Relaxed structures: P63/mmc Hf3Al3C5(0001) on Fm-3m TiN(100)

7 cells of Hf3Al3C5(0001) on 8 of TiN(100), with [1-100] along [011]; the film is strained by +4.3% and +3.3% in the plane and −1.9% along its normal. The learned potential PET-MAD placed the film on the substrate, for up to three pairs of terminations. DFT then relaxed up to 6 Å on each side of the interface, with the rest of the substrate held and the rest of the film rigid, and the same atoms of each slab alone.

The interface (21 Al, 35 C, 21 Hf, 48 N and 48 Ti atoms), relaxed in r2SCAN+rVV10:
173
Lattice="-5.9858 0 0 -2.9929 -11.9716 0 0 0 38.4" pbc="T T F"
N -5.984 -8.979 6.995
N -2.991 -8.979 6.995
N -5.984 -5.986 6.995
N -2.991 -5.986 6.995
N -5.984 -2.993 6.995
N -2.991 -2.993 6.995
N -5.984 0 6.995
N -2.991 0 6.995
Ti -7.482 -10.478 7.177
Ti -4.489 -10.478 7.177
Ti -7.482 -7.485 7.177
Ti -4.489 -7.485 7.177
Ti -4.489 -4.492 7.177
Ti -1.496 -4.492 7.177
Ti -4.489 -1.499 7.177
Ti -1.496 -1.499 7.177
N -7.482 -10.477 9.158
N -4.49 -10.477 9.158
Ti -5.988 -8.981 9.178
Ti -2.995 -8.981 9.178
N -7.482 -7.484 9.158
N -4.49 -7.484 9.158
Ti -5.988 -5.988 9.178
Ti -2.995 -5.988 9.178
N -4.49 -4.491 9.158
N -1.497 -4.491 9.158
Ti -5.988 -2.995 9.178
Ti -2.995 -2.995 9.178
N -4.49 -1.498 9.158
N -1.497 -1.498 9.158
Ti -2.995 -0.002 9.178
Ti -0.002 -0.002 9.178
Ti -7.485 -10.475 11.258
Ti -4.492 -10.475 11.258
N -5.986 -8.98 11.288
N -2.993 -8.98 11.288
Ti -7.485 -7.482 11.258
Ti -4.492 -7.482 11.258
N -5.986 -5.987 11.288
N -2.993 -5.987 11.288
Ti -4.492 -4.49 11.258
Ti -1.499 -4.49 11.258
N -5.986 -2.994 11.288
N -2.993 -2.994 11.288
Ti -4.492 -1.497 11.258
Ti -1.499 -1.497 11.258
N -2.993 -0.001 11.288
N -0.001 -0.001 11.288
Ti -5.98 -11.968 13.416
N -7.482 -10.474 13.376
N -4.49 -10.475 13.378
Ti -5.988 -8.974 13.427
Ti -2.995 -8.985 13.426
N -7.484 -7.484 13.379
N -4.489 -7.485 13.377
Ti -5.991 -5.986 13.412
Ti -2.987 -5.992 13.417
N -4.489 -4.492 13.356
N -1.498 -4.492 13.368
Ti -5.991 -2.993 13.4
Ti -2.984 -2.994 13.408
N -4.488 -1.496 13.356
N -1.498 -1.497 13.367
Ti -0.006 -0.003 13.41
N -5.988 -11.969 15.494
Ti -7.482 -10.482 15.519
Ti -4.497 -10.459 15.512
N -5.988 -8.977 15.495
N -2.995 -8.981 15.494
Ti -7.492 -7.5 15.514
Ti -4.487 -7.476 15.522
N -5.989 -5.987 15.471
N -2.993 -5.989 15.494
Ti -4.474 -4.485 15.477
Ti -1.513 -4.494 15.485
N -5.99 -2.994 15.463
N -2.991 -2.993 15.501
Ti -4.476 -1.502 15.474
Ti -1.511 -1.492 15.483
N -0.003 0 15.47
Ti -5.976 -5.909 17.443
Ti -5.961 -2.989 17.433
Ti -5.978 -0.073 17.44
Ti -6.003 -11.962 17.513
Ti -2.982 -9.047 17.497
Ti -5.976 -8.916 17.499
Ti -3.006 -5.999 17.511
Ti -3.053 -2.995 17.544
N -4.481 -4.498 17.581
N -4.482 -1.488 17.578
N -7.481 -10.529 17.722
N -4.491 -7.426 17.736
N -4.498 -10.437 17.772
N -7.489 -7.524 17.771
N -1.508 -4.499 17.762
N -1.509 -1.49 17.763
Al -7.668 -11.378 19.729
Al -4.658 -10.014 19.704
Al -7.65 -7.971 19.704
Al -4.67 -6.623 19.721
Al -1.663 -4.653 19.693
Al -1.664 -1.359 19.693
Al -4.732 -3.015 19.821
C -5.723 -11.644 20.319
C -2.728 -6.343 20.322
C -2.737 -3.007 20.304
C -2.718 -9.723 20.36
C -5.712 -8.269 20.358
C -5.706 -4.8 20.426
C -5.708 -1.228 20.435
Hf -3.705 -11.602 21.947
Hf -6.704 -9.798 21.928
Hf -3.71 -8.191 21.93
Hf -6.697 -6.386 21.945
Hf -3.74 -4.752 21.895
Hf -3.743 -1.27 21.895
Hf -6.719 -3.007 21.969
C -7.712 -11.55 23.107
C -4.716 -9.857 23.103
C -7.708 -8.133 23.102
C -4.718 -6.44 23.107
C -1.727 -4.718 23.105
C -4.728 -3.01 23.105
C -1.727 -1.3 23.106
Hf -5.719 -11.559 24.465
Hf -2.717 -9.857 24.478
Hf -5.71 -8.132 24.478
Hf -2.725 -6.43 24.466
Hf -5.707 -4.715 24.483
Hf -2.735 -3.008 24.46
Hf -5.708 -1.302 24.484
C -3.716 -11.56 25.777
C -6.709 -9.85 25.777
C -3.716 -8.14 25.777
C -6.709 -6.43 25.777
C -3.716 -4.72 25.777
C -6.709 -3.009 25.777
C -3.716 -1.299 25.777
Hf -7.71 -11.561 27.041
Hf -4.717 -9.851 27.041
Hf -7.71 -8.141 27.041
Hf -4.717 -6.43 27.041
Hf -1.724 -4.72 27.041
Hf -4.717 -3.01 27.041
Hf -1.724 -1.3 27.041
C -5.709 -11.56 28.405
C -2.716 -9.849 28.405
C -5.709 -8.139 28.405
C -2.716 -6.429 28.405
C -5.709 -4.719 28.405
C -2.716 -3.008 28.405
C -5.709 -1.298 28.405
Al -3.71 -11.56 29.29
Al -6.703 -9.849 29.29
Al -3.71 -8.139 29.29
Al -6.703 -6.429 29.29
Al -3.71 -4.719 29.29
Al -6.703 -3.008 29.29
Al -3.71 -1.298 29.29
C -3.719 -11.561 31.249
C -6.712 -9.85 31.249
C -3.719 -8.14 31.249
C -6.712 -6.43 31.249
C -3.719 -4.72 31.249
C -6.712 -3.009 31.249
C -3.719 -1.299 31.249
Al -5.707 -11.561 31.423
Al -2.714 -9.85 31.423
Al -5.707 -8.14 31.423
Al -2.714 -6.43 31.423
Al -5.707 -4.72 31.423
Al -2.714 -3.009 31.423
Al -5.707 -1.299 31.423

The strained slab of P63/mmc Hf3Al3C5(0001) alone (21 Al, 35 C and 21 Hf atoms), relaxed in r2SCAN+rVV10:
77
Lattice="-5.9858 0 0 -2.9929 -11.9716 0 0 0 25.6" pbc="T T F"
Al -7.708 -11.562 6.966
Al -4.715 -9.853 6.966
Al -7.707 -8.142 6.966
Al -4.715 -6.431 6.966
Al -1.722 -4.722 6.966
Al -4.715 -3.012 6.966
Al -1.722 -1.301 6.966
C -5.716 -11.563 7.44
C -2.723 -9.852 7.44
C -5.715 -8.142 7.44
C -2.723 -6.433 7.44
C -5.716 -4.722 7.44
C -2.723 -3.011 7.44
C -5.715 -1.302 7.44
Hf -3.705 -11.562 9.143
Hf -6.698 -9.852 9.143
Hf -3.705 -8.141 9.143
Hf -6.698 -6.431 9.143
Hf -3.705 -4.721 9.143
Hf -6.698 -3.011 9.143
Hf -3.705 -1.3 9.143
C -7.698 -11.562 10.269
C -4.705 -9.852 10.269
C -7.698 -8.142 10.269
C -4.705 -6.432 10.269
C -1.712 -4.721 10.269
C -4.705 -3.011 10.269
C -1.712 -1.301 10.269
Hf -5.699 -11.562 11.642
Hf -2.706 -9.852 11.642
Hf -5.699 -8.142 11.642
Hf -2.706 -6.432 11.642
Hf -5.699 -4.721 11.642
Hf -2.706 -3.011 11.642
Hf -5.699 -1.301 11.642
C -3.702 -11.563 12.946
C -6.695 -9.853 12.946
C -3.702 -8.143 12.946
C -6.695 -6.433 12.946
C -3.702 -4.722 12.946
C -6.695 -3.012 12.946
C -3.702 -1.302 12.946
Hf -7.695 -11.564 14.209
Hf -4.702 -9.854 14.209
Hf -7.695 -8.143 14.209
Hf -4.702 -6.433 14.209
Hf -1.709 -4.723 14.209
Hf -4.702 -3.013 14.209
Hf -1.709 -1.302 14.209
C -5.694 -11.562 15.573
C -2.701 -9.852 15.573
C -5.694 -8.142 15.573
C -2.701 -6.432 15.573
C -5.694 -4.721 15.573
C -2.701 -3.011 15.573
C -5.694 -1.301 15.573
Al -3.696 -11.562 16.458
Al -6.688 -9.852 16.458
Al -3.696 -8.142 16.458
Al -6.688 -6.432 16.458
Al -3.695 -4.721 16.458
Al -6.688 -3.011 16.458
Al -3.696 -1.301 16.458
C -3.704 -11.563 18.417
C -6.697 -9.853 18.417
C -3.704 -8.143 18.417
C -6.697 -6.433 18.417
C -3.704 -4.723 18.417
C -6.697 -3.012 18.417
C -3.704 -1.302 18.417
Al -5.692 -11.563 18.591
Al -2.699 -9.853 18.591
Al -5.692 -8.143 18.591
Al -2.699 -6.433 18.591
Al -5.692 -4.723 18.591
Al -2.699 -3.012 18.591
Al -5.692 -1.302 18.591

The interface (21 Al, 35 C, 21 Hf, 48 N and 48 Ti atoms), relaxed in r2SCAN+rVV10:
173
Lattice="-5.9858 0 0 -2.9929 -11.9716 0 0 0 38.4" pbc="T T F"
N -5.984 -8.979 7.065
N -2.991 -8.979 7.065
N -5.984 -5.986 7.065
N -2.991 -5.986 7.065
N -5.984 -2.993 7.065
N -2.991 -2.993 7.065
N -5.984 0 7.065
N -2.991 0 7.065
Ti -7.482 -10.478 7.247
Ti -4.489 -10.478 7.247
Ti -7.482 -7.485 7.247
Ti -4.489 -7.485 7.247
Ti -4.489 -4.492 7.247
Ti -1.496 -4.492 7.247
Ti -4.489 -1.499 7.247
Ti -1.496 -1.499 7.247
N -7.482 -10.477 9.228
N -4.49 -10.477 9.228
Ti -5.988 -8.981 9.248
Ti -2.995 -8.981 9.248
N -7.482 -7.484 9.228
N -4.49 -7.484 9.228
Ti -5.988 -5.988 9.248
Ti -2.995 -5.988 9.248
N -4.49 -4.491 9.228
N -1.497 -4.491 9.228
Ti -5.988 -2.995 9.248
Ti -2.995 -2.995 9.248
N -4.49 -1.498 9.228
N -1.497 -1.498 9.228
Ti -2.995 -0.002 9.248
Ti -0.002 -0.002 9.248
Ti -7.485 -10.475 11.328
Ti -4.492 -10.475 11.328
Ti -7.485 -7.482 11.328
Ti -4.492 -7.482 11.328
Ti -4.492 -4.49 11.328
Ti -1.499 -4.49 11.328
Ti -4.492 -1.497 11.328
Ti -1.499 -1.497 11.328
N -5.986 -8.98 11.358
N -2.993 -8.98 11.358
N -5.986 -5.987 11.358
N -2.993 -5.987 11.358
N -5.986 -2.994 11.358
N -2.993 -2.994 11.358
N -2.993 -0.001 11.358
N -0.001 -0.001 11.358
N -7.486 -10.48 13.444
N -4.488 -10.476 13.431
N -7.482 -7.483 13.434
N -4.492 -7.479 13.441
N -1.494 -4.49 13.433
N -1.493 -1.498 13.432
Ti -2.992 -11.969 13.468
Ti -5.987 -8.992 13.485
Ti -2.993 -8.969 13.482
Ti -5.984 -5.991 13.469
Ti -2.996 -5.973 13.496
N -4.497 -4.489 13.45
Ti -5.985 -2.995 13.47
Ti -2.999 -2.993 13.497
N -4.497 -1.499 13.451
Ti -2.997 -0.013 13.497
Ti -4.484 -10.499 15.547
Ti -7.48 -7.461 15.549
N -8.976 -11.967 15.588
Ti -7.499 -10.463 15.567
N -5.989 -8.992 15.582
N -2.996 -8.969 15.582
Ti -4.503 -7.5 15.564
N -5.984 -5.996 15.589
N -3.001 -5.979 15.598
Ti -4.512 -4.499 15.582
Ti -1.482 -4.481 15.553
N -5.982 -2.996 15.59
N -3.002 -2.994 15.614
Ti -4.513 -1.494 15.583
Ti -1.481 -1.506 15.553
N -3.002 -0.009 15.6
N -4.475 -10.499 17.605
N -7.476 -7.46 17.611
Ti -2.957 -5.867 17.647
N -1.458 -4.489 17.593
Ti -2.961 -2.978 17.646
N -1.453 -1.498 17.59
Ti -2.957 -0.108 17.641
N -7.516 -10.436 17.691
Ti -5.972 -9.128 17.66
Ti -2.987 -8.833 17.676
N -4.519 -7.528 17.683
N -4.533 -4.513 17.704
N -4.534 -1.484 17.701
Ti -3.026 -11.87 17.788
Ti -6.01 -6.113 17.782
Ti -6.032 -3.008 17.793
Al -4.743 -4.676 19.784
Al -4.744 -1.374 19.777
Al -7.741 -9.994 19.855
Al -4.755 -8.049 19.907
C -8.808 -11.677 19.969
C -5.793 -9.761 19.991
C -2.801 -8.288 19.984
C -5.813 -6.352 19.971
C -2.811 -4.801 20.019
C -5.821 -3.026 19.969
C -2.811 -1.29 20.017
Al -4.797 -11.523 20.236
Al -1.8 -6.53 20.216
Al -1.809 -3.044 20.277
Al -8.739 -11.631 21.966
Al -5.845 -9.765 21.971
Al -2.839 -8.284 21.968
Al -5.753 -6.402 21.968
Al -2.889 -4.793 22.003
Al -5.736 -3.032 21.967
Al -2.891 -1.294 22.004
C -4.811 -11.546 22.585
C -1.815 -6.504 22.596
C -1.821 -3.041 22.576
C -7.805 -9.912 22.739
C -4.81 -8.13 22.723
C -4.824 -4.731 22.767
C -4.825 -1.336 22.768
Hf -6.837 -11.573 24.209
Hf -3.828 -9.879 24.197
Hf -6.823 -8.165 24.198
Hf -3.842 -6.473 24.208
Hf -6.807 -4.746 24.192
Hf -3.844 -3.038 24.216
Hf -0.82 -1.327 24.191
C -8.815 -11.587 25.393
C -5.822 -9.877 25.393
C -2.829 -8.167 25.393
C -5.822 -6.456 25.393
C -2.829 -4.746 25.393
C -5.822 -3.036 25.393
C -2.829 -1.326 25.393
Hf -4.825 -11.588 26.727
Hf -7.818 -9.878 26.727
Hf -4.825 -8.167 26.727
Hf -1.832 -6.457 26.727
Hf -4.825 -4.747 26.727
Hf -1.832 -3.037 26.727
Hf -4.825 -1.326 26.727
C -6.823 -11.588 28.078
C -3.83 -9.878 28.078
C -6.823 -8.168 28.078
C -3.83 -6.458 28.078
C -6.823 -4.748 28.078
C -3.83 -3.037 28.078
C -0.837 -1.327 28.078
Hf -8.814 -11.588 29.216
Hf -5.821 -9.878 29.216
Hf -2.828 -8.168 29.216
Hf -5.821 -6.457 29.216
Hf -2.828 -4.747 29.216
Hf -5.821 -3.037 29.216
Hf -2.828 -1.327 29.216
C -4.837 -11.585 30.968
C -7.829 -9.875 30.968
C -4.837 -8.165 30.968
C -1.844 -6.455 30.968
C -4.837 -4.745 30.968
C -1.844 -3.034 30.968
C -4.837 -1.324 30.968
Al -6.827 -11.585 31.352
Al -3.834 -9.875 31.352
Al -6.827 -8.164 31.352
Al -3.834 -6.454 31.352
Al -6.827 -4.744 31.352
Al -3.834 -3.034 31.352
Al -0.841 -1.324 31.352

The strained slab of P63/mmc Hf3Al3C5(0001) alone (21 Al, 35 C and 21 Hf atoms), relaxed in r2SCAN+rVV10:
77
Lattice="-5.9858 0 0 -2.9929 -11.9716 0 0 0 25.6" pbc="T T F"
Al -4.807 -11.595 6.996
Al -7.799 -9.884 6.996
Al -4.807 -8.174 6.996
Al -1.815 -6.464 6.996
Al -4.808 -4.754 6.996
Al -1.815 -3.043 6.996
Al -4.807 -1.333 6.996
C -8.808 -11.593 7.164
C -5.815 -9.883 7.164
C -2.822 -8.173 7.164
C -5.816 -6.463 7.164
C -2.823 -4.752 7.164
C -5.816 -3.042 7.164
C -2.823 -1.331 7.164
Al -8.803 -11.592 9.122
Al -5.81 -9.882 9.122
Al -2.817 -8.172 9.122
Al -5.81 -6.462 9.122
Al -2.817 -4.751 9.122
Al -5.81 -3.041 9.122
Al -2.817 -1.331 9.122
C -4.817 -11.593 10.008
C -7.81 -9.883 10.008
C -4.817 -8.172 10.008
C -1.824 -6.462 10.008
C -4.817 -4.752 10.008
C -1.824 -3.041 10.008
C -4.817 -1.331 10.008
Hf -6.82 -11.592 11.379
Hf -3.827 -9.881 11.379
Hf -6.82 -8.171 11.379
Hf -3.827 -6.461 11.379
Hf -6.82 -4.751 11.379
Hf -3.827 -3.04 11.379
Hf -0.834 -1.33 11.379
C -8.813 -11.592 12.64
C -5.82 -9.882 12.64
C -2.827 -8.172 12.64
C -5.82 -6.461 12.64
C -2.827 -4.751 12.64
C -5.82 -3.041 12.64
C -2.827 -1.331 12.64
Hf -4.823 -11.593 13.974
Hf -7.816 -9.883 13.974
Hf -4.823 -8.172 13.974
Hf -1.83 -6.462 13.974
Hf -4.823 -4.752 13.974
Hf -1.83 -3.042 13.974
Hf -4.823 -1.331 13.974
C -6.821 -11.594 15.325
C -3.828 -9.883 15.325
C -6.821 -8.173 15.325
C -3.828 -6.463 15.325
C -6.821 -4.753 15.325
C -3.828 -3.042 15.325
C -0.835 -1.332 15.325
Hf -8.812 -11.593 16.464
Hf -5.819 -9.883 16.464
Hf -2.826 -8.173 16.464
Hf -5.819 -6.462 16.464
Hf -2.826 -4.752 16.464
Hf -5.819 -3.042 16.464
Hf -2.826 -1.332 16.464
C -4.834 -11.59 18.215
C -7.827 -9.88 18.215
C -4.834 -8.17 18.215
C -1.842 -6.46 18.215
C -4.834 -4.75 18.215
C -1.841 -3.039 18.215
C -4.834 -1.329 18.215
Al -6.825 -11.59 18.599
Al -3.832 -9.88 18.599
Al -6.825 -8.169 18.599
Al -3.832 -6.459 18.599
Al -6.825 -4.749 18.599
Al -3.832 -3.039 18.599
Al -0.839 -1.329 18.599
